Relaxed point defects in HgMo2Te4 (P-3m1)

Each is one defect in a periodic cell, named by the atoms that it adds and removes. Nearby atoms may have rearranged, and its site needn't be the most stable one. Unless it was free, the lattice is the bulk crystal's, which may come from another functional.

Hg in place of one Mo atom (Hg10Mo17Te36, charge +4), relaxed in r2SCAN+rVV10:
63
Lattice="10.6014 0 0 5.3007 9.1811 0 0 0 17.0822" pbc="T T T"
Hg 12.324 3.049 0.018
Hg 5.286 3.099 0.086
Hg 3.54 6.095 0.088
Hg 7.078 6.122 0.098
Te 5.342 0.985 2.976
Te 8.938 7.207 2.986
Te 12.351 7.206 2.969
Te 1.976 0.9 3.22
Te 8.696 0.938 3.231
Te 3.52 4.078 3.207
Te 7.1 4.099 3.185
Te 10.608 4.344 3.228
Te 5.325 7.168 3.175
Mo 3.808 1.972 4.958
Mo 6.843 2.006 4.961
Hg 10.64 2.077 4.968
Mo 5.317 5.125 4.964
Mo 8.75 5.375 4.956
Mo 12.461 5.396 4.96
Mo 7.246 7.96 4.955
Mo 13.989 7.975 4.961
Mo 10.646 8.191 4.963
Te 1.985 0.895 6.698
Te 8.699 0.939 6.674
Te 3.514 4.073 6.72
Te 7.104 4.095 6.735
Te 10.609 4.358 6.698
Te 5.325 7.175 6.742
Te 5.338 0.976 6.942
Te 8.934 7.206 6.928
Te 12.341 7.207 6.951
Te 3.508 2.014 10.319
Te 7.05 2.019 10.322
Te 10.57 2.008 10.321
Te 5.278 5.074 10.301
Te 8.81 5.066 10.322
Te 12.344 5.072 10.318
Te 7.036 8.137 10.323
Te 10.572 8.132 10.337
Te 14.121 8.135 10.325
Mo 1.747 1 12.121
Mo 5.287 1 12.117
Mo 8.803 0.991 12.13
Mo 3.524 4.064 12.113
Mo 7.035 4.068 12.118
Mo 10.585 4.057 12.119
Mo 5.285 7.1 12.12
Mo 8.805 7.114 12.119
Mo 12.352 7.123 12.116
Te 3.513 2.019 13.913
Te 7.035 2.023 13.922
Te 10.574 2.012 13.919
Te 5.275 5.072 13.934
Te 8.807 5.07 13.916
Te 12.35 5.075 13.913
Te 7.039 8.132 13.917
Te 10.572 8.132 13.915
Te 14.114 8.12 13.921
Hg 0.032 0.019 17.047
Hg 3.435 0.057 16.986
Hg 7.207 0.088 17.008
Hg 10.609 6.052 16.981
Hg 8.86 3.104 17.058

Hg in place of one Mo atom (Hg10Mo17Te36, charge -2, atomic moments summing to 1.7 μB), relaxed in r2SCAN+rVV10:
63
Lattice="10.6014 0 0 5.3007 9.1811 0 0 0 17.0822" pbc="T T T"
Hg 0.047 0.012 0.037
Hg 8.844 3.05 0.018
Hg 12.319 3.052 0.046
Hg 3.545 6.1 0.042
Hg 10.603 6.098 0.007
Hg 7.115 6.152 0.056
Te 5.32 0.99 3.033
Te 10.574 4.293 3.043
Te 8.84 7.243 3.136
Te 12.372 7.26 3.093
Te 1.923 1.017 3.216
Te 7.045 4.101 3.203
Te 8.704 1.079 3.256
Te 3.474 4.06 3.26
Te 5.3 7.201 3.272
Mo 8.809 5.269 4.914
Mo 12.316 5.324 4.923
Mo 3.776 1.92 5.009
Mo 6.809 2.003 5.007
Mo 5.286 5.112 4.994
Mo 7.178 8.12 5.047
Mo 14.005 8.103 5.041
Mo 10.639 8.228 4.991
Hg 10.634 1.522 5.211
Te 10.581 4.076 6.602
Te 3.433 4.07 6.692
Te 7.089 4.112 6.737
Te 8.899 7.115 6.844
Te 5.297 7.152 6.795
Te 8.525 0.943 6.925
Te 12.316 7.129 6.879
Te 2.083 0.9 6.976
Te 5.321 0.968 6.982
Te 3.538 2.03 10.286
Te 7.066 2.029 10.287
Te 10.602 2.019 10.274
Te 5.299 5.079 10.263
Te 8.835 5.078 10.277
Te 12.363 5.078 10.274
Te 7.07 8.125 10.282
Te 10.599 8.139 10.292
Te 14.133 8.138 10.279
Mo 1.772 0.993 12.074
Mo 5.303 1.005 12.083
Mo 8.838 1.001 12.078
Mo 3.536 4.071 12.08
Mo 7.066 4.07 12.08
Mo 10.601 4.064 12.081
Mo 5.3 7.114 12.075
Mo 8.837 7.115 12.088
Mo 12.371 7.119 12.082
Te 3.527 2.022 13.87
Te 7.067 2.022 13.874
Te 10.602 2.013 13.87
Te 5.299 5.082 13.881
Te 8.829 5.073 13.882
Te 12.365 5.078 13.878
Te 7.059 8.131 13.872
Te 10.602 8.14 13.877
Te 14.135 8.138 13.871
Hg 3.614 0.015 16.998
Hg 12.417 9.178 17.01
Hg 5.285 3.085 17.068

Hg in place of one Mo atom (Hg10Mo17Te36, charge -4), relaxed in r2SCAN+rVV10:
63
Lattice="10.6014 0 0 5.3007 9.1811 0 0 0 17.0822" pbc="T T T"
Hg 5.261 3.042 0.025
Hg 7.077 6.11 0.035
Hg 14.099 6.079 0.025
Hg 8.813 3.034 0.077
Hg 12.335 3.03 0.109
Hg 15.876 9.164 0.066
Te 1.936 0.896 3.131
Te 5.358 0.996 3.109
Te 10.586 4.324 3.102
Te 8.866 7.18 3.146
Te 12.383 7.215 3.122
Te 5.313 7.132 3.246
Te 8.777 0.978 3.284
Te 3.482 4.05 3.271
Te 7.095 4.08 3.262
Mo 3.706 1.91 4.99
Mo 6.903 1.989 5.033
Mo 5.3 5.093 5.014
Mo 8.832 5.275 5.008
Mo 12.341 5.312 4.989
Mo 14.043 8.029 5.037
Mo 7.177 8.055 5.013
Mo 10.633 8.191 5.005
Hg 10.672 2.127 5.053
Te 3.46 4.038 6.72
Te 7.096 4.089 6.78
Te 5.319 7.122 6.803
Te 1.914 0.898 6.85
Te 8.662 0.909 6.917
Te 5.308 0.991 6.916
Te 10.58 4.296 6.863
Te 8.87 7.175 6.871
Te 12.351 7.17 6.904
Te 3.532 2.044 10.244
Te 7.072 2.044 10.242
Te 5.302 5.101 10.238
Te 8.826 5.109 10.246
Te 12.376 5.098 10.243
Te 7.073 8.149 10.245
Te 14.137 8.158 10.241
Te 10.601 2.041 10.269
Te 10.609 8.166 10.275
Mo 1.788 1.004 12.056
Mo 8.821 1.009 12.053
Mo 5.298 1.053 12.057
Mo 3.53 4.078 12.055
Mo 7.074 4.084 12.058
Mo 10.602 4.112 12.056
Mo 5.306 7.144 12.057
Mo 8.828 7.135 12.065
Mo 12.391 7.119 12.058
Te 10.599 2.039 13.834
Te 10.611 8.168 13.841
Te 3.527 2.044 13.86
Te 7.071 2.043 13.857
Te 5.3 5.099 13.857
Te 8.826 5.1 13.861
Te 12.373 5.092 13.862
Te 7.064 8.151 13.861
Te 14.137 8.156 13.858
Hg 10.604 6.134 17.048
Hg 8.838 9.17 17.045
Hg 12.334 9.159 17.025

Hg in place of one Mo atom (Hg10Mo17Te36, charge +1, atomic moments summing to 0.7 μB), relaxed in r2SCAN+rVV10:
63
Lattice="10.6014 0 0 5.3007 9.1811 0 0 0 17.0822" pbc="T T T"
Hg 12.302 3.044 0.018
Hg 5.266 3.128 0.024
Hg 8.855 3.059 0.004
Hg 3.551 6.092 0.023
Hg 7.089 6.142 0.105
Te 5.351 0.976 2.966
Te 12.338 7.231 2.966
Te 8.923 7.206 3.076
Te 1.959 0.935 3.21
Te 3.458 4.051 3.248
Te 7.085 4.105 3.21
Te 10.618 4.319 3.206
Te 5.318 7.164 3.205
Te 8.681 0.939 3.253
Mo 3.832 1.926 4.968
Mo 6.814 2.003 4.974
Hg 10.597 2.06 4.995
Mo 5.278 5.105 4.971
Mo 8.791 5.314 4.968
Mo 12.414 5.443 4.967
Mo 7.217 8.034 4.966
Mo 13.961 7.968 4.974
Mo 10.675 8.221 4.979
Te 1.981 0.926 6.741
Te 8.673 0.933 6.687
Te 3.457 4.049 6.699
Te 7.082 4.107 6.739
Te 5.319 7.16 6.741
Te 10.623 4.346 6.751
Te 8.916 7.203 6.877
Te 5.341 0.977 6.98
Te 12.337 7.217 6.981
Te 3.525 2.015 10.312
Te 7.067 2.015 10.316
Te 10.595 2.014 10.304
Te 5.29 5.072 10.296
Te 8.823 5.076 10.311
Te 12.362 5.074 10.312
Te 7.06 8.131 10.313
Te 10.591 8.134 10.332
Te 14.134 8.138 10.315
Mo 1.763 0.995 12.108
Mo 5.297 1.001 12.111
Mo 8.836 1.001 12.112
Mo 3.534 4.061 12.107
Mo 7.055 4.063 12.103
Mo 10.594 4.061 12.106
Mo 5.296 7.108 12.103
Mo 8.828 7.116 12.114
Mo 12.366 7.12 12.11
Te 3.524 2.017 13.902
Te 7.058 2.021 13.9
Te 10.595 2.017 13.901
Te 5.291 5.074 13.906
Te 8.818 5.071 13.902
Te 12.36 5.074 13.9
Te 7.052 8.129 13.901
Te 10.593 8.136 13.905
Te 14.132 8.131 13.899
Hg 3.441 0.037 17.008
Hg 7.181 0.063 16.962
Hg 10.595 6.051 17.011
Hg 10.616 0.041 17.072

Hg in place of one Mo atom (Hg10Mo17Te36, charge +3, atomic moments summing to 0.7 μB), loosely relaxed in r2SCAN+rVV10:
63
Lattice="10.6014 0 0 5.3007 9.1811 0 0 0 17.0822" pbc="T T T"
Hg 12.313 3.045 0.022
Hg 5.281 3.106 0.084
Hg 3.542 6.091 0.086
Hg 7.08 6.124 0.09
Te 5.339 0.988 2.983
Te 8.934 7.209 3.008
Te 12.349 7.206 2.979
Te 1.953 0.918 3.207
Te 8.694 0.939 3.227
Te 3.515 4.077 3.207
Te 7.104 4.099 3.178
Te 10.611 4.314 3.208
Te 5.326 7.174 3.17
Mo 8.769 5.361 4.942
Mo 7.244 7.985 4.945
Mo 3.801 1.969 4.954
Mo 6.847 2.011 4.957
Hg 10.63 2.071 4.985
Mo 5.323 5.129 4.954
Mo 12.449 5.393 4.954
Mo 13.995 7.982 4.957
Mo 10.654 8.2 4.967
Te 1.998 0.904 6.724
Te 8.693 0.94 6.675
Te 3.519 4.078 6.716
Te 7.105 4.1 6.731
Te 10.618 4.365 6.725
Te 5.329 7.173 6.739
Te 5.337 0.986 6.938
Te 8.925 7.2 6.898
Te 12.349 7.205 6.944
Te 3.508 2.011 10.32
Te 7.053 2.015 10.324
Te 10.574 2.008 10.316
Te 5.277 5.072 10.301
Te 8.808 5.068 10.321
Te 12.344 5.07 10.319
Te 7.039 8.131 10.321
Te 10.573 8.13 10.34
Te 14.12 8.136 10.326
Mo 1.747 0.993 12.118
Mo 5.285 0.998 12.118
Mo 8.811 0.993 12.129
Mo 3.522 4.06 12.111
Mo 7.036 4.065 12.116
Mo 10.58 4.057 12.116
Mo 5.285 7.101 12.117
Mo 8.806 7.112 12.122
Mo 12.351 7.119 12.118
Te 3.511 2.015 13.911
Te 7.037 2.02 13.918
Te 10.578 2.012 13.916
Te 5.273 5.069 13.926
Te 8.804 5.068 13.916
Te 12.348 5.071 13.91
Te 7.037 8.127 13.917
Te 10.573 8.13 13.917
Te 14.115 8.121 13.918
Hg 3.408 0.065 17.009
Hg 7.248 0.11 17.009
Hg 10.605 6.026 17.005
Hg 0.032 0.02 17.061
Hg 8.859 3.102 17.071

Hg in place of one Mo atom (Hg10Mo17Te36, charge -1, atomic moments summing to 0.9 μB), relaxed in r2SCAN+rVV10:
63
Lattice="10.6014 0 0 5.3007 9.1811 0 0 0 17.0822" pbc="T T T"
Hg 0.058 0.02 0.025
Hg 8.848 3.058 -0.001
Hg 12.318 3.056 0.027
Hg 3.555 6.105 0.043
Hg 7.119 6.168 0.083
Te 5.336 0.973 2.999
Te 10.575 4.283 3.04
Te 8.856 7.249 3.138
Te 12.358 7.261 3.07
Te 7.04 4.101 3.187
Te 1.928 1.036 3.267
Te 8.7 1.079 3.283
Te 3.463 4.064 3.253
Te 5.298 7.204 3.272
Mo 8.796 5.251 4.898
Mo 12.31 5.334 4.915
Mo 3.821 1.939 5.001
Mo 6.774 2.032 4.992
Mo 5.281 5.1 4.983
Mo 7.194 8.108 5.048
Mo 13.982 8.084 5.029
Mo 10.65 8.235 4.993
Hg 10.629 1.518 5.215
Te 10.579 4.088 6.598
Te 3.424 4.075 6.688
Te 7.079 4.126 6.743
Te 5.293 7.146 6.785
Te 8.908 7.097 6.837
Te 2.115 0.898 6.946
Te 8.488 0.949 6.865
Te 12.308 7.122 6.892
Te 5.313 0.955 7.023
Te 3.536 2.026 10.299
Te 7.067 2.024 10.298
Te 10.601 2.015 10.28
Te 5.296 5.075 10.27
Te 8.835 5.074 10.287
Te 12.361 5.074 10.285
Te 7.07 8.125 10.289
Te 10.597 8.134 10.302
Te 14.132 8.136 10.288
Mo 1.769 0.993 12.083
Mo 5.303 1.001 12.09
Mo 8.841 0.999 12.086
Mo 3.536 4.069 12.088
Mo 7.064 4.068 12.084
Mo 10.601 4.057 12.089
Mo 5.3 7.111 12.078
Mo 8.837 7.114 12.093
Mo 12.37 7.117 12.088
Te 3.528 2.019 13.878
Te 7.068 2.02 13.878
Te 10.601 2.011 13.879
Te 5.299 5.081 13.885
Te 8.828 5.071 13.885
Te 12.364 5.076 13.884
Te 7.059 8.13 13.877
Te 10.602 8.138 13.883
Te 14.137 8.133 13.877
Hg 3.624 0.022 16.991
Hg 7.138 0.012 16.992
Hg 5.287 3.091 17.061
Hg 10.606 6.109 17.073

Hg in place of one Mo atom (Hg10Mo17Te36, charge -3, atomic moments summing to 0.9 μB), relaxed in r2SCAN+rVV10:
63
Lattice="10.6014 0 0 5.3007 9.1811 0 0 0 17.0822" pbc="T T T"
Hg 5.26 3.048 0.027
Hg 7.083 6.115 0.046
Hg 14.103 6.075 0.027
Hg 8.811 3.032 0.062
Hg 12.328 3.025 0.098
Hg 15.872 9.164 0.053
Te 1.934 0.895 3.123
Te 5.357 0.993 3.106
Te 10.585 4.321 3.089
Te 8.865 7.179 3.135
Te 12.375 7.219 3.121
Te 5.306 7.143 3.248
Te 8.79 0.986 3.306
Te 3.482 4.05 3.281
Te 7.097 4.069 3.259
Mo 3.701 1.896 4.983
Mo 6.902 1.976 5.033
Mo 5.312 5.101 5.013
Mo 8.826 5.276 5.007
Mo 12.327 5.314 4.981
Mo 7.178 8.048 5.016
Mo 14.032 8.037 5.038
Mo 10.632 8.197 5.007
Hg 10.692 2.135 5.052
Te 3.458 4.037 6.705
Te 7.098 4.081 6.782
Te 5.315 7.129 6.803
Te 1.919 0.896 6.861
Te 8.665 0.911 6.923
Te 5.305 0.991 6.915
Te 10.582 4.296 6.869
Te 8.872 7.172 6.884
Te 12.345 7.169 6.902
Te 7.072 2.04 10.245
Te 5.304 5.1 10.25
Te 7.071 8.152 10.249
Te 14.137 8.162 10.245
Te 3.535 2.043 10.25
Te 10.604 2.041 10.262
Te 8.828 5.107 10.251
Te 12.374 5.1 10.251
Te 10.603 8.161 10.274
Mo 1.784 1.008 12.056
Mo 5.304 1.04 12.058
Mo 8.83 1.017 12.055
Mo 3.533 4.08 12.058
Mo 7.075 4.079 12.06
Mo 10.602 4.102 12.055
Mo 5.304 7.146 12.059
Mo 8.828 7.138 12.067
Mo 12.385 7.134 12.059
Te 10.604 2.04 13.838
Te 10.608 8.164 13.844
Te 3.53 2.041 13.856
Te 7.069 2.039 13.857
Te 5.301 5.098 13.852
Te 8.829 5.097 13.86
Te 12.369 5.094 13.857
Te 7.063 8.154 13.86
Te 14.137 8.159 13.856
Hg 10.611 6.135 17.039
Hg 8.84 9.176 17.035
Hg 12.331 9.158 17.029

Hg in place of one Te atom (Hg10Mo18Te35, charge +2), relaxed in r2SCAN+rVV10:
63
Lattice="10.6014 0 0 5.3007 9.1811 0 0 0 17.0822" pbc="T T T"
Hg 7.033 6.103 0.007
Hg 10.642 6.104 0.001
Te 1.773 1.046 3.111
Te 5.316 1.04 3.119
Te 8.853 1.044 3.105
Te 3.538 4.096 3.107
Te 7.091 4.096 3.112
Te 10.616 4.093 3.111
Te 5.315 7.172 3.113
Te 8.852 7.165 3.113
Te 12.381 7.165 3.12
Mo 3.54 2.055 4.905
Mo 7.08 2.054 4.905
Mo 10.607 2.055 4.909
Mo 5.307 5.115 4.893
Mo 8.846 5.115 4.904
Mo 12.375 5.115 4.905
Mo 7.075 8.18 4.905
Mo 10.609 8.178 4.911
Mo 14.145 8.181 4.906
Te 1.777 1.04 6.708
Te 5.312 1.043 6.709
Te 8.847 1.041 6.711
Te 3.548 4.103 6.702
Te 7.075 4.103 6.701
Te 10.612 4.1 6.707
Te 5.313 7.155 6.701
Te 8.845 7.161 6.706
Te 12.382 7.161 6.707
Te 3.5 1.998 10.345
Te 8.853 5.083 10.33
Te 12.327 5.078 10.338
Te 7.073 8.169 10.332
Te 7.081 1.995 10.356
Te 10.591 2.023 10.405
Te 5.299 5.09 10.441
Te 10.594 8.148 10.417
Te 14.111 8.178 10.352
Mo 1.76 0.984 12.168
Mo 8.839 1.008 12.176
Mo 5.29 1.062 12.188
Mo 3.427 4.012 12.155
Mo 7.172 4.017 12.167
Mo 10.58 4.083 12.165
Mo 8.782 7.099 12.17
Mo 12.407 7.096 12.183
Mo 5.304 7.249 12.167
Te 5.29 5.084 13.872
Te 10.585 8.139 13.927
Te 3.488 2.02 13.987
Te 7.087 2.018 13.988
Te 8.834 5.073 13.997
Te 12.34 5.058 13.988
Te 7.055 8.154 13.997
Te 14.133 8.165 13.988
Hg 10.582 2.022 14.407
Hg 12.273 3.031 16.932
Hg 10.618 0.049 17
Hg 8.861 3.039 16.985
Hg 12.245 9.117 17.043
Hg 3.548 0.037 17.072
Hg 5.34 3.1 17.072
Hg 3.587 6.139 17.075

Hg in place of one Te atom (Hg10Mo18Te35, charge -2), relaxed in r2SCAN+rVV10:
63
Lattice="10.6014 0 0 5.3007 9.1811 0 0 0 17.0822" pbc="T T T"
Te 1.77 1.03 3.194
Te 5.307 1.028 3.203
Te 8.839 1.028 3.187
Te 3.528 4.083 3.186
Te 7.08 4.085 3.195
Te 10.607 4.083 3.198
Te 5.306 7.156 3.199
Te 8.843 7.152 3.201
Te 12.373 7.152 3.202
Mo 3.533 2.049 4.994
Mo 7.076 2.039 4.995
Mo 10.596 2.036 4.994
Mo 5.293 5.096 4.978
Mo 8.837 5.106 4.994
Mo 12.374 5.103 4.994
Mo 7.074 8.17 4.994
Mo 10.603 8.165 5
Mo 14.133 8.177 4.995
Te 1.769 1.028 6.8
Te 5.305 1.029 6.8
Te 8.838 1.027 6.808
Te 3.538 4.088 6.798
Te 7.066 4.09 6.787
Te 10.606 4.084 6.796
Te 5.305 7.141 6.783
Te 8.839 7.148 6.804
Te 12.373 7.148 6.801
Te 3.533 2.043 10.302
Te 7.053 2.038 10.287
Te 5.3 5.097 10.342
Te 8.818 5.103 10.289
Te 12.375 5.094 10.3
Te 7.066 8.137 10.286
Te 14.126 8.143 10.284
Te 10.603 8.159 10.348
Te 10.604 2.039 10.444
Mo 1.856 0.942 12.096
Mo 8.754 0.965 12.087
Mo 5.302 1.07 12.113
Mo 3.52 4.071 12.119
Mo 7.094 4.062 12.113
Mo 10.587 4.198 12.097
Mo 8.785 7.109 12.096
Mo 12.416 7.113 12.111
Mo 5.298 7.174 12.112
Te 10.591 8.149 13.843
Te 3.511 2.035 13.919
Te 7.082 2.031 13.92
Hg 10.601 2.042 13.948
Te 5.301 5.099 13.864
Te 8.818 5.095 13.921
Te 12.362 5.08 13.919
Te 7.057 8.143 13.923
Te 14.139 8.168 13.923
Hg 12.315 3.047 16.844
Hg 10.61 0.024 16.886
Hg 8.819 3.053 16.887
Hg 7.082 0.008 17.034
Hg 5.306 3.078 17.068
Hg 3.545 6.129 17.075
Hg 7.069 6.125 17.074
Hg 10.606 6.132 17.059
Hg 8.843 9.179 17.052

Hg in place of one Te atom (Hg10Mo18Te35, charge +1, atomic moments summing to 0.9 μB), relaxed in r2SCAN+rVV10:
63
Lattice="10.6014 0 0 5.3007 9.1811 0 0 0 17.0822" pbc="T T T"
Hg 3.56 0.027 -0.001
Hg 7.003 6.079 0.026
Hg 10.654 6.122 0.011
Te 1.776 1.046 3.125
Te 5.318 1.042 3.135
Te 8.852 1.043 3.118
Te 3.539 4.097 3.12
Te 7.092 4.095 3.129
Te 10.617 4.093 3.126
Te 5.315 7.173 3.13
Te 8.854 7.165 3.128
Te 12.384 7.166 3.135
Mo 3.543 2.058 4.92
Mo 7.084 2.053 4.923
Mo 10.607 2.053 4.924
Mo 5.308 5.114 4.909
Mo 8.847 5.118 4.919
Mo 12.379 5.115 4.92
Mo 7.079 8.179 4.92
Mo 10.611 8.178 4.927
Mo 14.146 8.184 4.923
Te 1.78 1.041 6.721
Te 5.315 1.043 6.724
Te 8.85 1.04 6.729
Te 3.55 4.102 6.719
Te 7.078 4.103 6.716
Te 10.615 4.1 6.72
Te 5.315 7.155 6.716
Te 8.847 7.161 6.722
Te 12.384 7.16 6.723
Te 8.823 5.097 10.307
Te 12.348 5.09 10.337
Te 7.064 8.156 10.313
Te 14.114 8.178 10.349
Te 3.501 2.003 10.361
Te 7.085 1.996 10.366
Te 10.601 2.038 10.398
Te 5.294 5.089 10.407
Te 10.589 8.147 10.398
Mo 10.548 4.133 12.133
Mo 1.737 0.93 12.156
Mo 5.29 1.037 12.175
Mo 8.876 0.998 12.166
Mo 3.471 4.038 12.161
Mo 7.136 4.044 12.156
Mo 8.769 7.101 12.154
Mo 12.395 7.112 12.168
Mo 5.306 7.22 12.153
Te 5.291 5.088 13.889
Te 10.573 8.131 13.92
Te 3.481 2.009 13.959
Te 7.094 2.017 13.954
Te 8.814 5.08 13.988
Te 12.335 5.065 13.964
Te 7.042 8.127 14
Te 14.14 8.16 13.973
Hg 10.605 2.045 14.302
Hg 12.252 3.015 16.911
Hg 0.034 0.044 16.985
Hg 8.877 3.058 16.976
Hg 12.216 9.108 17.039
Hg 5.351 3.1 17.063
Hg 3.602 6.136 17.077

Hg in place of one Te atom (Hg10Mo18Te35, charge -1, atomic moments summing to 0.9 μB), loosely relaxed in r2SCAN+rVV10:
63
Lattice="10.6014 0 0 5.3007 9.1811 0 0 0 17.0822" pbc="T T T"
Hg 7.061 6.114 0.019
Te 1.768 1.035 3.187
Te 5.309 1.033 3.194
Te 8.842 1.033 3.185
Te 3.532 4.088 3.181
Te 7.078 4.089 3.187
Te 10.605 4.087 3.186
Te 5.305 7.159 3.189
Te 8.843 7.156 3.193
Te 12.373 7.156 3.194
Mo 3.534 2.049 4.984
Mo 7.073 2.046 4.987
Mo 10.6 2.046 4.986
Mo 5.298 5.106 4.973
Mo 8.836 5.11 4.983
Mo 12.369 5.108 4.982
Mo 7.07 8.171 4.985
Mo 10.603 8.171 4.989
Mo 14.135 8.174 4.987
Te 1.77 1.033 6.787
Te 5.305 1.035 6.79
Te 8.841 1.033 6.794
Te 3.539 4.093 6.783
Te 7.068 4.095 6.78
Te 10.605 4.092 6.785
Te 5.304 7.147 6.779
Te 8.84 7.154 6.787
Te 12.373 7.152 6.787
Te 3.515 2.028 10.315
Te 7.074 2.025 10.302
Te 5.296 5.077 10.345
Te 8.817 5.111 10.284
Te 12.37 5.102 10.298
Te 7.064 8.129 10.271
Te 14.131 8.137 10.277
Te 10.606 2.046 10.407
Te 10.602 8.161 10.353
Mo 1.792 0.909 12.092
Mo 8.822 0.943 12.082
Mo 5.301 1.06 12.115
Mo 3.496 4.071 12.127
Mo 7.113 4.071 12.118
Mo 10.577 4.197 12.094
Mo 8.78 7.115 12.103
Mo 12.414 7.12 12.113
Mo 5.305 7.165 12.107
Te 3.491 2.02 13.908
Te 7.105 2.023 13.903
Te 5.298 5.086 13.869
Te 8.821 5.102 13.93
Te 12.351 5.09 13.926
Te 7.042 8.126 13.936
Te 10.591 8.153 13.856
Te 14.159 8.155 13.926
Hg 10.617 2.076 14.03
Hg 0.014 0.023 16.926
Hg 12.291 3.036 16.878
Hg 8.829 3.051 16.924
Hg 7.072 0.003 17.037
Hg 5.308 3.08 17.059
Hg 3.556 6.125 17.076
Hg 10.607 6.139 17.08
Hg 8.849 9.173 17.068

Mo in place of one Hg atom (Hg8Mo19Te36, charge +4), loosely relaxed in r2SCAN+rVV10:
63
Lattice="10.6014 0 0 5.3007 9.1811 0 0 0 17.0822" pbc="T T T"
Hg 6 2.757 0.143
Hg 8.981 2.767 0.119
Hg 10.056 5.686 0.131
Hg 1.741 2.93 0.152
Hg 7.148 6.356 0.156
Hg 13.748 7.521 0.529
Te 1.894 1.153 3.193
Te 5.43 1.182 3.158
Te 8.969 1.155 3.198
Te 3.689 4.238 3.18
Te 10.743 4.214 3.205
Te 7.212 4.259 3.192
Te 5.442 7.298 3.223
Te 8.949 7.309 3.187
Te 12.51 7.307 3.211
Mo 3.668 2.188 4.964
Mo 7.186 2.181 4.964
Mo 10.723 2.171 4.985
Mo 12.511 5.233 4.966
Mo 5.425 5.25 4.991
Mo 8.975 5.264 4.977
Mo 7.196 8.303 5.001
Mo 10.711 8.33 4.964
Mo 14.266 8.31 4.998
Te 1.902 1.175 6.781
Te 5.426 1.176 6.773
Te 8.951 1.174 6.786
Te 3.665 4.222 6.781
Te 7.207 4.229 6.77
Te 10.74 4.226 6.772
Te 5.426 7.286 6.802
Te 8.974 7.295 6.789
Te 12.479 7.287 6.766
Te 3.458 2.068 10.328
Te 6.997 2.06 10.298
Te 10.538 2.077 10.323
Te 8.768 5.135 10.295
Te 12.286 5.125 10.29
Te 6.981 8.182 10.341
Te 10.508 8.186 10.342
Te 14.06 8.182 10.339
Te 5.231 5.143 10.365
Mo 1.687 1.046 12.14
Mo 5.236 1.066 12.132
Mo 8.768 1.066 12.121
Mo 3.405 4.117 12.127
Mo 7.058 4.092 12.115
Mo 10.531 4.14 12.126
Mo 8.738 7.132 12.143
Mo 12.279 7.128 12.123
Mo 5.229 7.21 12.185
Te 5.236 5.083 13.835
Te 3.458 2.068 13.924
Te 6.996 2.056 13.924
Te 10.523 2.087 13.896
Te 8.759 5.109 13.937
Te 12.27 5.128 13.943
Te 7.023 8.196 13.95
Te 10.512 8.183 13.923
Te 13.962 8.212 13.892
Mo 5.066 7.134 15.586
Hg 3.972 4.799 16.833
Hg 10.798 0.376 16.896

Mo in place of one Hg atom (Hg8Mo19Te36, charge -2), relaxed in r2SCAN+rVV10:
63
Lattice="10.6014 0 0 5.3007 9.1811 0 0 0 17.0822" pbc="T T T"
Hg 10.257 0.642 0.274
Hg 8.078 5.831 0.253
Mo 6.825 8.096 1.635
Te 5.154 1.005 3.132
Te 1.645 1.111 3.079
Te 4.973 7.012 3.079
Te 8.64 0.986 3.236
Te 6.879 4.062 3.177
Te 10.413 4.056 3.174
Te 8.734 7.129 3.201
Te 12.2 7.146 3.206
Te 3.376 4.054 3.264
Mo 6.808 8.156 4.848
Mo 3.428 1.946 5.003
Mo 6.848 2.041 4.993
Mo 10.435 2.014 4.978
Mo 8.632 5.013 4.992
Mo 5.192 5.053 5.032
Mo 12.143 5.09 4.969
Mo 13.953 8.126 5.019
Mo 10.485 8.228 5.007
Te 1.601 0.943 6.731
Te 8.611 7.159 6.677
Te 5.155 1.008 6.845
Te 8.66 1.008 6.772
Te 3.345 4.046 6.764
Te 6.915 4.049 6.833
Te 10.432 4.043 6.787
Te 5.173 7.136 6.764
Te 12.187 7.11 6.807
Te 3.429 2.015 10.235
Te 10.499 2.029 10.243
Te 5.186 5.093 10.226
Te 14.015 8.146 10.247
Te 10.491 8.156 10.247
Te 6.981 2.033 10.299
Te 8.735 5.098 10.252
Te 12.27 5.093 10.28
Te 6.956 8.146 10.263
Mo 3.464 4.051 12.045
Mo 5.157 7.111 12.044
Mo 1.666 1.033 12.05
Mo 5.177 1.003 12.061
Mo 8.782 0.984 12.064
Mo 6.955 4.122 12.051
Mo 10.488 4.057 12.051
Mo 8.751 7.135 12.059
Mo 12.257 7.164 12.066
Te 6.98 2.034 13.837
Te 12.273 5.082 13.827
Te 6.948 8.145 13.828
Te 3.431 2.006 13.866
Te 10.514 2.029 13.867
Te 5.183 5.101 13.862
Te 8.736 5.095 13.854
Te 14.03 8.134 13.896
Te 10.483 8.168 13.882
Hg 5.255 6.781 16.678
Hg 3.072 0.14 16.77
Hg 9.015 3.169 16.99
Hg 12.348 3.279 17.026
Hg 11.245 6.418 16.969
Hg 5.005 3.326 17.068
